Relaxed structures from a DFT study of a single Mo adatom at a close-packed step, with Sb in every second site of its edge, of Mo(110)

They can include metastable forms and reference structures, such as a clean host or a free molecule. Learned potentials proposed many of the starting structures, and made any amorphous part.

A clean slab (Mo78Sb2), relaxed in r2SCAN+rVV10 with the first 40 atoms held:
80
Lattice="10.8887 0 0 0 11.7612 0 0 0 24.7" pbc="T T F"
Mo 0.907 3.36 2
Mo 3.63 3.36 2
Mo 6.352 3.36 2
Mo 9.074 3.36 2
Mo 1.815 0.84 2.485
Mo 4.537 0.84 2.485
Mo 7.259 0.84 2.485
Mo 9.981 0.84 2.485
Mo 0 10.081 2.97
Mo 2.722 10.081 2.97
Mo 5.444 10.081 2.97
Mo 8.166 10.081 2.97
Mo 0.907 7.561 3.455
Mo 3.63 7.561 3.455
Mo 6.352 7.561 3.455
Mo 9.074 7.561 3.455
Mo 1.815 5.04 3.94
Mo 4.537 5.04 3.94
Mo 7.259 5.04 3.94
Mo 9.981 5.04 3.94
Mo 0 2.52 4.425
Mo 2.722 2.52 4.425
Mo 5.444 2.52 4.425
Mo 8.166 2.52 4.425
Mo 0.907 0 4.91
Mo 3.63 0 4.91
Mo 6.352 0 4.91
Mo 9.074 0 4.91
Mo 1.815 9.241 5.395
Mo 4.537 9.241 5.395
Mo 7.259 9.241 5.395
Mo 9.981 9.241 5.395
Mo 0 6.721 5.88
Mo 2.722 6.721 5.88
Mo 5.444 6.721 5.88
Mo 8.166 6.721 5.88
Mo 0.907 4.2 6.365
Mo 3.63 4.2 6.365
Mo 6.352 4.2 6.365
Mo 9.074 4.2 6.365
Mo 1.792 1.648 6.88
Mo 7.236 1.648 6.88
Mo 4.522 1.656 6.865
Mo 9.966 1.656 6.865
Mo 2.688 10.909 7.362
Mo 5.418 10.906 7.36
Mo 8.133 10.909 7.362
Mo 10.862 10.906 7.36
Mo 0.893 8.391 7.831
Mo 3.607 8.392 7.837
Mo 6.338 8.391 7.831
Mo 9.052 8.392 7.837
Mo 1.789 5.881 8.32
Mo 4.514 5.885 8.314
Mo 7.234 5.881 8.32
Mo 9.958 5.885 8.314
Mo 2.74 3.36 8.752
Mo 5.442 3.357 8.777
Mo 8.184 3.36 8.752
Mo 10.886 3.357 8.777
Mo 0.906 0.844 9.325
Mo 3.62 0.833 9.315
Mo 6.35 0.844 9.325
Mo 9.064 0.833 9.315
Mo 1.844 10.089 9.692
Mo 4.56 10.06 9.686
Mo 7.288 10.089 9.692
Mo 10.005 10.06 9.686
Mo 2.7 7.543 10.182
Mo 8.145 7.543 10.182
Mo 0.008 7.551 10.166
Mo 5.453 7.551 10.166
Mo 0.903 5.021 10.605
Mo 6.347 5.021 10.605
Mo 3.613 5.058 10.599
Mo 9.057 5.058 10.599
Mo 2.126 2.588 11.001
Mo 7.57 2.588 11.001
Sb 4.864 2.465 11.502
Sb 10.308 2.465 11.502

A clean slab (Mo78Sb2), relaxed in PBEsol with the first 40 atoms held:
80
Lattice="10.8412 0 0 0 11.7099 0 0 0 24.5923" pbc="T T F"
Mo 0.903 3.346 1.991
Mo 3.614 3.346 1.991
Mo 6.324 3.346 1.991
Mo 9.034 3.346 1.991
Mo 1.807 0.836 2.474
Mo 4.517 0.836 2.474
Mo 7.228 0.836 2.474
Mo 9.938 0.836 2.474
Mo 0 10.037 2.957
Mo 2.71 10.037 2.957
Mo 5.421 10.037 2.957
Mo 8.131 10.037 2.957
Mo 0.903 7.528 3.44
Mo 3.614 7.528 3.44
Mo 6.324 7.528 3.44
Mo 9.034 7.528 3.44
Mo 1.807 5.018 3.923
Mo 4.517 5.018 3.923
Mo 7.228 5.018 3.923
Mo 9.938 5.018 3.923
Mo 0 2.509 4.406
Mo 2.71 2.509 4.406
Mo 5.421 2.509 4.406
Mo 8.131 2.509 4.406
Mo 0.903 0 4.889
Mo 3.614 0 4.889
Mo 6.324 0 4.889
Mo 9.034 0 4.889
Mo 1.807 9.201 5.372
Mo 4.517 9.201 5.372
Mo 7.228 9.201 5.372
Mo 9.938 9.201 5.372
Mo 0 6.691 5.855
Mo 2.71 6.691 5.855
Mo 5.421 6.691 5.855
Mo 8.131 6.691 5.855
Mo 0.903 4.182 6.337
Mo 3.614 4.182 6.337
Mo 6.324 4.182 6.337
Mo 9.034 4.182 6.337
Mo 1.783 1.644 6.846
Mo 7.204 1.644 6.846
Mo 4.502 1.651 6.832
Mo 9.922 1.651 6.832
Mo 2.678 10.865 7.326
Mo 5.396 10.862 7.325
Mo 8.099 10.865 7.326
Mo 10.817 10.862 7.325
Mo 0.89 8.358 7.793
Mo 3.593 8.358 7.799
Mo 6.311 8.358 7.793
Mo 9.014 8.358 7.799
Mo 1.783 5.854 8.281
Mo 4.497 5.859 8.272
Mo 7.204 5.854 8.281
Mo 9.917 5.859 8.272
Mo 2.726 3.342 8.706
Mo 5.416 3.339 8.734
Mo 8.146 3.342 8.706
Mo 10.836 3.339 8.734
Mo 0.901 0.838 9.281
Mo 3.604 0.827 9.265
Mo 6.321 0.838 9.281
Mo 9.025 0.827 9.265
Mo 1.831 10.04 9.646
Mo 4.539 10.013 9.639
Mo 7.251 10.04 9.646
Mo 9.96 10.013 9.639
Mo 0.008 7.514 10.117
Mo 2.688 7.511 10.128
Mo 5.428 7.514 10.117
Mo 8.108 7.511 10.128
Mo 3.604 5.033 10.547
Mo 9.025 5.033 10.547
Mo 0.902 4.997 10.556
Mo 6.323 4.997 10.556
Mo 2.109 2.585 10.949
Mo 7.53 2.585 10.949
Sb 4.835 2.449 11.446
Sb 10.255 2.449 11.446

A clean slab (Mo78Sb2), relaxed in RPBE with the first 40 atoms held:
80
Lattice="10.9981 0 0 0 11.8794 0 0 0 24.9482" pbc="T T F"
Mo 0.916 3.394 2.02
Mo 3.666 3.394 2.02
Mo 6.415 3.394 2.02
Mo 9.165 3.394 2.02
Mo 1.833 0.849 2.51
Mo 4.583 0.849 2.51
Mo 7.332 0.849 2.51
Mo 10.082 0.849 2.51
Mo 0 10.182 3
Mo 2.75 10.182 3
Mo 5.499 10.182 3
Mo 8.249 10.182 3
Mo 0.916 7.637 3.49
Mo 3.666 7.637 3.49
Mo 6.415 7.637 3.49
Mo 9.165 7.637 3.49
Mo 1.833 5.091 3.98
Mo 4.583 5.091 3.98
Mo 7.332 5.091 3.98
Mo 10.082 5.091 3.98
Mo 0 2.546 4.47
Mo 2.75 2.546 4.47
Mo 5.499 2.546 4.47
Mo 8.249 2.546 4.47
Mo 0.916 0 4.959
Mo 3.666 0 4.959
Mo 6.415 0 4.959
Mo 9.165 0 4.959
Mo 1.833 9.334 5.449
Mo 4.583 9.334 5.449
Mo 7.332 9.334 5.449
Mo 10.082 9.334 5.449
Mo 0 6.788 5.939
Mo 2.75 6.788 5.939
Mo 5.499 6.788 5.939
Mo 8.249 6.788 5.939
Mo 0.916 4.243 6.429
Mo 3.666 4.243 6.429
Mo 6.415 4.243 6.429
Mo 9.165 4.243 6.429
Mo 1.807 1.666 6.947
Mo 4.564 1.673 6.934
Mo 7.306 1.666 6.947
Mo 10.063 1.673 6.934
Mo 2.713 11.021 7.436
Mo 5.47 11.017 7.433
Mo 8.212 11.021 7.436
Mo 10.969 11.017 7.433
Mo 0.902 8.477 7.91
Mo 3.644 8.478 7.916
Mo 6.401 8.477 7.91
Mo 9.143 8.478 7.916
Mo 1.81 5.94 8.405
Mo 4.561 5.944 8.397
Mo 7.309 5.94 8.405
Mo 10.06 5.944 8.397
Mo 2.768 3.393 8.839
Mo 8.267 3.393 8.839
Mo 5.496 3.39 8.867
Mo 10.995 3.39 8.867
Mo 3.659 0.845 9.4
Mo 9.158 0.845 9.4
Mo 0.916 0.856 9.413
Mo 6.415 0.856 9.413
Mo 1.858 10.192 9.78
Mo 4.604 10.162 9.773
Mo 7.357 10.192 9.78
Mo 10.103 10.162 9.773
Mo 0.011 7.625 10.261
Mo 2.729 7.617 10.272
Mo 5.51 7.625 10.261
Mo 8.229 7.617 10.272
Mo 0.916 5.069 10.705
Mo 3.66 5.104 10.699
Mo 6.415 5.069 10.705
Mo 9.159 5.104 10.699
Mo 2.15 2.617 11.107
Mo 7.649 2.617 11.107
Sb 4.917 2.478 11.646
Sb 10.416 2.478 11.646
